Relaxed structures from a DFT study of interstitial F at the 90° Shockley partial in Si (Fd-3m)

They can include metastable forms and reference structures, such as a clean host or a free molecule. Learned potentials proposed many of the starting structures, and made any amorphous part.

The defect in the dipole's cell (FSi576, net moment 0.9 μB), relaxed in r2SCAN:
577
Lattice="18.8602 -18.9094 0.0129 21.0645 18.9094 -0.0214 0 0 15.3992" pbc="T T T"
Si 19.662 -16.15 0.013
Si 21.847 -15.347 0.017
Si 21.748 -12.99 0.012
Si 17.317 -12.189 0.013
Si 23.931 -12.16 0.012
Si 10.549 -9.861 0.015
Si 17.27 -9.828 0.01
Si 23.9 -9.819 0.008
Si 19.493 -9.048 0.01
Si 19.513 -6.69 0.01
Si 26.12 -6.699 0
Si 8.262 -5.883 0.009
Si 15.067 -5.897 0.004
Si 21.737 -5.903 0.007
Si 28.335 -5.935 0.022
Si 28.369 -3.59 0.03
Si 15.164 -3.533 0.004
Si 21.83 -3.546 0.006
Si 3.684 -2.759 0.019
Si 17.433 -2.757 0.004
Si 24.06 -2.76 -0.003
Si 17.735 -0.41 0.012
Si 1.093 0.395 0.027
Si 20.257 2.746 0.005
Si 7.35 2.79 0.001
Si 13.752 2.892 0.017
Si 22.501 3.546 0.002
Si 15.96 3.603 0.007
Si 29.349 5.843 0.024
Si 16.021 5.939 0.01
Si 22.618 5.903 0.003
Si 18.231 6.711 0.003
Si 24.86 6.682 0.004
Si 24.895 9.048 0.003
Si 11.646 9.062 -0.008
Si 18.25 9.057 0.005
Si 13.851 9.827 0.026
Si 20.458 9.849 -0.001
Si 27.129 9.832 0.013
Si 20.424 12.205 -0.004
Si 27.106 12.207 0.001
Si 16.018 12.945 -0.008
Si 22.633 12.994 -0.005
Si 22.541 15.352 -0.008
Si 18.106 16.129 -0.01
Si 3.357 -0.399 0.08
Si 7.636 0.427 0.071
Si 13.824 12.161 0.06
Si 30.583 -2.846 0.167
Si 13.353 0.609 0.262
Si 31.113 -0.592 0.668
Si 11.141 0.615 1.255
Si 33.324 -0.589 1.67
Si 11.721 -3.427 1.806
Si 10.586 2.867 1.76
Si 16.364 -16.148 1.938
Si 18.558 -15.342 1.943
Si 18.436 -12.987 1.938
Si 25.031 -12.959 1.923
Si 13.949 -12.223 1.937
Si 20.641 -12.198 1.937
Si 13.91 -9.837 1.929
Si 20.597 -9.844 1.933
Si 27.189 -9.818 1.907
Si 16.147 -9.05 1.939
Si 29.407 -9.095 1.927
Si 9.43 -9.041 1.942
Si 22.803 -9.049 1.935
Si 29.397 -6.774 1.935
Si 16.167 -6.679 1.941
Si 22.816 -6.702 1.932
Si 9.437 -6.637 1.93
Si 18.411 -5.904 1.937
Si 25.028 -5.93 1.926
Si 11.686 -5.825 1.869
Si 25.09 -3.586 1.927
Si 4.838 -3.535 1.949
Si 18.508 -3.543 1.94
Si 33.741 -2.884 1.931
Si 20.754 -2.752 1.931
Si 14.055 -2.703 1.908
Si 27.488 -0.506 1.879
Si 21.032 -0.402 1.913
Si 23.296 0.389 1.864
Si 37.724 0.4 1.913
F 31.657 2.633 1.93
Si 23.6 2.736 1.919
Si 4.089 2.76 1.933
Si 16.972 2.753 1.937
Si 19.195 3.546 1.933
Si 25.883 3.495 1.912
Si 6.239 3.609 1.905
Si 33.215 3.561 1.914
Si 12.72 3.728 1.922
Si 19.301 5.901 1.929
Si 25.98 5.87 1.921
Si 32.756 5.884 1.918
Si 12.741 6.036 1.931
Si 14.956 6.739 1.935
Si 21.524 6.699 1.928
Si 8.349 6.768 1.862
Si 28.266 9.035 1.938
Si 14.956 9.067 1.946
Si 21.558 9.058 1.927
Si 17.155 9.849 1.93
Si 23.783 9.847 1.926
Si 17.117 12.193 1.928
Si 23.758 12.211 1.923
Si 19.311 12.988 1.923
Si 25.981 13.009 1.926
Si 19.215 15.338 1.915
Si 21.401 16.141 1.916
Si 21.094 18.5 1.925
Si 31.59 -6.007 2.022
Si 27.302 -2.845 1.957
Si 7.062 -2.707 1.956
Si 14.534 -0.377 2.008
Si 4.488 0.413 2
Si 16.748 0.4 1.961
Si 29.853 2.514 2.034
Si 28.237 6.638 1.96
Si 31.567 -3.68 2.095
Si 6.8 -0.34 2.107
Si 29.659 0.208 2.323
Si 11.24 -0.344 3.462
Si 34.272 0.336 3.679
Si 9.477 3.683 3.694
Si 26.089 -9.072 3.84
Si 12.78 -9.029 3.848
Si 12.793 -6.631 3.824
Si 10.662 -2.65 3.753
Si 24.254 -0.414 3.831
Si 36.582 -0.417 3.784
Si 26.468 0.349 3.791
Si 1.113 0.403 3.847
Si 13.694 2.78 3.827
Si 22.514 3.542 3.847
Si 22.628 5.904 3.848
Si 9.456 6.008 3.764
Si 24.873 6.686 3.845
Si 24.912 9.061 3.845
Si 20.415 12.195 3.849
Si 27.149 12.254 3.847
Si 22.623 12.984 3.846
Si 22.523 15.34 3.841
Si 18.11 16.144 3.838
Si 19.669 -16.147 3.872
Si 21.851 -15.342 3.871
Si 15.09 -12.998 3.867
Si 21.743 -12.992 3.863
Si 17.311 -12.204 3.864
Si 23.934 -12.195 3.858
Si 10.55 -9.866 3.862
Si 23.89 -9.852 3.856
Si 17.269 -9.841 3.861
Si 19.492 -9.058 3.859
Si 19.514 -6.7 3.858
Si 26.083 -6.746 3.852
Si 28.299 -6.049 3.857
Si 15.052 -5.87 3.864
Si 21.735 -5.907 3.857
Si 8.324 -5.804 3.864
Si 28.309 -3.743 3.87
Si 21.826 -3.554 3.854
Si 34.815 -3.606 3.878
Si 15.123 -3.495 3.87
Si 8.315 -3.389 3.854
Si 3.659 -2.768 3.864
Si 24.049 -2.767 3.852
Si 17.412 -2.744 3.867
Si 3.344 -0.407 3.871
Si 17.72 -0.397 3.923
Si 13.436 0.423 3.9
Si 19.986 0.395 3.874
Si 20.269 2.746 3.856
Si 26.916 2.684 3.887
Si 34.112 2.709 3.895
Si 7.305 2.892 3.857
Si 15.909 3.553 3.857
Si 36.31 3.55 3.861
Si 29.349 5.837 3.911
Si 15.999 5.905 3.859
Si 31.61 6.638 3.868
Si 18.213 6.689 3.853
Si 11.649 6.773 3.852
Si 18.24 9.04 3.851
Si 11.641 9.093 3.859
Si 13.858 9.818 3.878
Si 20.448 9.839 3.852
Si 27.15 9.862 3.856
Si 13.839 12.142 3.911
Si 16.018 12.96 3.861
Si 30.446 -2.882 4.032
Si 7.711 0.602 4.124
Si 29.238 3.445 4.052
Si 29.863 -0.643 4.556
Si 9.915 0.606 5.124
Si 27.656 -0.628 5.539
Si 10.455 2.851 5.626
Si 11.712 -3.436 5.738
Si 33.411 -0.427 5.71
Si 37.709 0.392 5.708
Si 8.363 6.748 5.715
Si 21.113 18.507 5.744
Si 16.353 -16.156 5.813
Si 18.548 -15.351 5.803
Si 18.428 -12.995 5.794
Si 25.03 -12.945 5.797
Si 13.95 -12.202 5.787
Si 20.634 -12.205 5.79
Si 20.59 -9.851 5.788
Si 13.918 -9.828 5.772
Si 27.196 -9.829 5.761
Si 22.796 -9.06 5.781
Si 29.401 -9.067 5.796
Si 9.431 -9.045 5.791
Si 16.152 -9.047 5.782
Si 16.176 -6.682 5.779
Si 22.807 -6.715 5.783
Si 29.393 -6.745 5.805
Si 9.436 -6.646 5.785
Si 31.599 -6.003 5.846
Si 18.417 -5.907 5.782
Si 25.017 -5.948 5.778
Si 11.681 -5.832 5.763
Si 4.822 -3.552 5.78
Si 18.519 -3.551 5.781
Si 25.065 -3.614 5.782
Si 27.274 -2.911 5.775
Si 20.763 -2.754 5.782
Si 33.697 -2.792 5.781
Si 7.032 -2.71 5.771
Si 14.016 -2.697 5.819
Si 21.047 -0.406 5.795
Si 4.326 0.406 5.822
Si 16.588 0.406 5.846
Si 23.277 0.402 5.78
Si 16.96 2.748 5.785
Si 23.578 2.75 5.786
Si 4.093 2.771 5.785
Si 19.192 3.54 5.778
Si 25.84 3.531 5.797
Si 32.863 3.521 5.784
Si 6.248 3.63 5.801
Si 12.667 3.582 5.753
Si 12.709 5.928 5.762
Si 19.3 5.899 5.777
Si 25.972 5.895 5.778
Si 32.793 5.889 5.781
Si 14.921 6.696 5.784
Si 21.526 6.69 5.775
Si 28.227 6.672 5.813
Si 14.939 9.036 5.8
Si 21.558 9.05 5.774
Si 28.26 9.055 5.787
Si 17.146 9.819 5.776
Si 23.783 9.835 5.773
Si 17.12 12.161 5.773
Si 23.753 12.199 5.769
Si 19.306 12.988 5.771
Si 25.974 12.993 5.77
Si 19.217 15.345 5.767
Si 21.407 16.144 5.767
Si 31.571 -3.681 5.901
Si 6.534 -0.375 5.883
Si 14.269 -0.336 5.946
Si 30.64 2.668 5.89
Si 31.22 0.362 6.165
Si 9.821 -0.374 7.309
Si 26.751 0.331 7.547
Si 10.412 -2.682 7.596
Si 24.432 -0.413 7.643
Si 34.514 0.371 7.602
Si 9.476 3.675 7.586
Si 9.449 5.998 7.641
Si 19.666 -16.15 7.727
Si 21.85 -15.346 7.724
Si 15.08 -12.995 7.716
Si 21.749 -12.99 7.715
Si 17.301 -12.2 7.717
Si 23.932 -12.16 7.713
Si 10.552 -9.862 7.716
Si 17.263 -9.836 7.713
Si 23.901 -9.819 7.709
Si 12.785 -9.051 7.698
Si 19.488 -9.052 7.712
Si 26.108 -9.038 7.686
Si 12.813 -6.668 7.675
Si 19.512 -6.693 7.712
Si 26.121 -6.698 7.702
Si 8.262 -5.883 7.709
Si 15.066 -5.897 7.706
Si 21.738 -5.903 7.709
Si 28.335 -5.934 7.725
Si 28.372 -3.589 7.734
Si 34.803 -3.63 7.684
Si 8.19 -3.51 7.698
Si 15.163 -3.533 7.705
Si 21.835 -3.545 7.71
Si 3.683 -2.759 7.72
Si 17.432 -2.757 7.706
Si 24.068 -2.754 7.703
Si 17.734 -0.41 7.714
Si 36.725 -0.411 7.662
Si 1.091 0.395 7.731
Si 19.966 0.399 7.697
Si 20.257 2.746 7.709
Si 27.018 2.69 7.664
Si 34.021 2.706 7.712
Si 7.353 2.79 7.7
Si 13.75 2.892 7.716
Si 29.329 3.436 7.745
Si 22.501 3.547 7.711
Si 15.958 3.604 7.706
Si 36.234 3.551 7.703
Si 29.364 5.832 7.72
Si 16.02 5.94 7.709
Si 22.621 5.904 7.704
Si 31.609 6.648 7.702
Si 11.653 6.739 7.683
Si 18.23 6.712 7.703
Si 24.864 6.681 7.707
Si 24.897 9.047 7.703
Si 11.646 9.061 7.692
Si 18.249 9.059 7.705
Si 13.851 9.825 7.726
Si 27.131 9.831 7.715
Si 20.458 9.85 7.698
Si 20.423 12.206 7.697
Si 27.107 12.206 7.701
Si 16.018 12.944 7.689
Si 22.632 12.994 7.695
Si 22.539 15.353 7.693
Si 18.102 16.134 7.689
Si 3.356 -0.4 7.782
Si 7.637 0.427 7.771
Si 13.825 12.159 7.76
Si 30.587 -2.855 7.859
Si 13.353 0.61 7.962
Si 31.126 -0.61 8.359
Si 11.141 0.615 8.955
Si 33.332 -0.603 9.361
Si 11.72 -3.426 9.505
Si 10.587 2.867 9.459
Si 16.332 -16.146 9.64
Si 18.535 -15.344 9.643
Si 18.432 -12.988 9.638
Si 25.034 -12.958 9.623
Si 13.9 -12.253 9.637
Si 20.638 -12.196 9.636
Si 13.895 -9.861 9.629
Si 20.599 -9.841 9.633
Si 27.19 -9.819 9.607
Si 16.133 -9.062 9.639
Si 29.407 -9.096 9.627
Si 9.432 -9.04 9.642
Si 22.806 -9.041 9.634
Si 29.398 -6.776 9.634
Si 16.163 -6.687 9.641
Si 22.827 -6.691 9.632
Si 9.437 -6.637 9.63
Si 18.407 -5.908 9.637
Si 25.042 -5.909 9.626
Si 11.686 -5.824 9.569
Si 25.125 -3.557 9.628
Si 4.838 -3.535 9.648
Si 18.508 -3.546 9.64
Si 33.741 -2.893 9.629
Si 20.754 -2.752 9.631
Si 14.053 -2.703 9.608
Si 21.035 -0.402 9.614
Si 27.596 -0.429 9.587
Si 23.301 0.392 9.564
Si 37.711 0.402 9.614
Si 23.619 2.738 9.618
Si 4.098 2.76 9.633
Si 16.968 2.754 9.636
Si 32.731 3.389 9.628
Si 19.19 3.548 9.632
Si 25.912 3.493 9.613
Si 6.245 3.609 9.604
Si 12.72 3.728 9.621
Si 32.725 5.803 9.62
Si 19.301 5.903 9.629
Si 25.991 5.868 9.62
Si 12.741 6.036 9.631
Si 14.955 6.74 9.635
Si 21.524 6.7 9.627
Si 8.351 6.768 9.562
Si 28.27 9.029 9.637
Si 14.956 9.068 9.647
Si 21.558 9.059 9.626
Si 23.783 9.847 9.625
Si 17.154 9.85 9.63
Si 17.116 12.194 9.628
Si 23.758 12.211 9.623
Si 19.309 12.989 9.623
Si 25.982 13.008 9.626
Si 19.21 15.34 9.614
Si 21.397 16.142 9.615
Si 21.084 18.501 9.625
Si 31.59 -6.009 9.722
Si 27.343 -2.786 9.659
Si 7.062 -2.708 9.656
Si 14.532 -0.377 9.708
Si 4.489 0.412 9.7
Si 16.745 0.401 9.661
Si 30.381 2.646 9.732
Si 28.25 6.631 9.659
Si 31.567 -3.684 9.792
Si 6.801 -0.341 9.807
Si 29.794 0.341 10.019
Si 11.24 -0.344 11.162
Si 34.249 0.337 11.379
Si 9.48 3.683 11.395
Si 26.091 -9.068 11.539
Si 12.777 -9.029 11.544
Si 26.088 -6.741 11.55
Si 12.792 -6.632 11.523
Si 24.058 -2.759 11.547
Si 10.661 -2.65 11.453
Si 24.278 -0.407 11.522
Si 36.565 -0.417 11.484
Si 1.111 0.402 11.544
Si 26.494 0.371 11.476
Si 20.267 2.746 11.55
Si 33.989 2.703 11.525
Si 13.692 2.781 11.528
Si 22.511 3.543 11.535
Si 36.218 3.534 11.533
Si 22.63 5.905 11.546
Si 9.457 6.008 11.464
Si 31.608 6.639 11.55
Si 24.876 6.686 11.54
Si 24.913 9.061 11.544
Si 20.414 12.195 11.547
Si 27.149 12.252 11.546
Si 22.622 12.985 11.545
Si 22.522 15.341 11.539
Si 18.105 16.146 11.539
Si 19.675 -16.146 11.557
Si 21.855 -15.34 11.564
Si 15.073 -13.01 11.554
Si 21.745 -12.99 11.56
Si 17.296 -12.212 11.559
Si 23.936 -12.192 11.556
Si 10.551 -9.868 11.561
Si 17.264 -9.848 11.557
Si 23.893 -9.85 11.555
Si 19.488 -9.06 11.557
Si 19.514 -6.701 11.556
Si 28.303 -6.04 11.555
Si 15.05 -5.871 11.562
Si 21.737 -5.905 11.555
Si 8.324 -5.804 11.563
Si 28.32 -3.733 11.564
Si 21.833 -3.551 11.551
Si 34.812 -3.607 11.581
Si 15.122 -3.496 11.569
Si 8.315 -3.39 11.554
Si 3.658 -2.768 11.563
Si 17.41 -2.744 11.565
Si 3.342 -0.408 11.569
Si 17.718 -0.397 11.62
Si 13.436 0.423 11.6
Si 19.983 0.396 11.569
Si 26.98 2.696 11.575
Si 7.308 2.892 11.557
Si 15.907 3.553 11.558
Si 29.359 5.825 11.614
Si 15.998 5.906 11.559
Si 18.212 6.69 11.552
Si 11.649 6.772 11.552
Si 18.239 9.041 11.551
Si 11.641 9.092 11.559
Si 13.858 9.82 11.58
Si 20.447 9.839 11.551
Si 27.151 9.861 11.552
Si 13.838 12.144 11.613
Si 16.017 12.96 11.563
Si 30.453 -2.868 11.728
Si 29.319 3.428 11.68
Si 7.712 0.602 11.823
Si 29.891 -0.618 12.228
Si 9.915 0.606 12.824
Si 27.674 -0.618 13.219
Si 10.455 2.85 13.328
Si 11.711 -3.436 13.438
Si 33.409 -0.425 13.418
Si 37.706 0.391 13.402
Si 8.364 6.749 13.414
Si 21.111 18.506 13.441
Si 16.357 -16.155 13.454
Si 18.551 -15.35 13.477
Si 18.429 -12.993 13.484
Si 25.031 -12.944 13.495
Si 13.95 -12.201 13.477
Si 20.635 -12.204 13.486
Si 13.917 -9.827 13.467
Si 20.591 -9.849 13.484
Si 27.196 -9.828 13.459
Si 22.798 -9.058 13.479
Si 29.402 -9.066 13.494
Si 9.43 -9.045 13.486
Si 16.152 -9.047 13.479
Si 16.176 -6.682 13.476
Si 22.81 -6.712 13.481
Si 29.394 -6.743 13.502
Si 9.436 -6.646 13.485
Si 31.597 -5.995 13.547
Si 18.417 -5.907 13.479
Si 25.02 -5.943 13.475
Si 11.681 -5.832 13.462
Si 4.822 -3.552 13.479
Si 18.518 -3.55 13.477
Si 25.072 -3.609 13.477
Si 27.282 -2.9 13.467
Si 20.763 -2.754 13.476
Si 33.698 -2.79 13.488
Si 7.032 -2.71 13.47
Si 14.016 -2.697 13.517
Si 21.047 -0.406 13.487
Si 4.326 0.407 13.52
Si 16.588 0.406 13.544
Si 23.277 0.402 13.464
Si 16.96 2.747 13.484
Si 23.573 2.75 13.469
Si 4.093 2.771 13.48
Si 19.192 3.54 13.474
Si 25.832 3.532 13.453
Si 32.86 3.52 13.484
Si 6.248 3.63 13.499
Si 12.667 3.582 13.455
Si 12.709 5.928 13.462
Si 19.3 5.899 13.476
Si 25.969 5.895 13.477
Si 32.793 5.889 13.466
Si 14.921 6.696 13.485
Si 21.526 6.69 13.472
Si 28.224 6.671 13.503
Si 14.939 9.037 13.5
Si 21.558 9.05 13.473
Si 28.259 9.054 13.485
Si 17.146 9.819 13.477
Si 23.783 9.835 13.471
Si 17.119 12.162 13.474
Si 23.753 12.199 13.467
Si 19.306 12.987 13.471
Si 25.974 12.993 13.469
Si 19.217 15.344 13.464
Si 21.407 16.143 13.466
Si 31.568 -3.669 13.604
Si 6.534 -0.375 13.582
Si 14.268 -0.337 13.646
Si 30.634 2.671 13.593
Si 31.217 0.366 13.874
Si 9.82 -0.373 15.009
Si 26.731 0.316 15.227
Si 10.412 -2.682 15.296
Si 24.415 -0.418 15.333
Si 34.528 0.361 15.309
Si 26.942 2.681 15.342
Si 34.154 2.718 15.33
Si 9.474 3.676 15.287
Si 9.448 5.998 15.341
Si 15.1 -12.979 15.402
Si 12.787 -9.051 15.394
Si 26.108 -9.038 15.384
Si 12.813 -6.667 15.374
Si 34.804 -3.627 15.388
Si 8.19 -3.51 15.398
Si 36.737 -0.416 15.363
Si 19.968 0.398 15.393
Si 29.227 3.449 15.375
Si 36.334 3.573 15.37
Si 31.607 6.646 15.382
Si 11.652 6.74 15.382
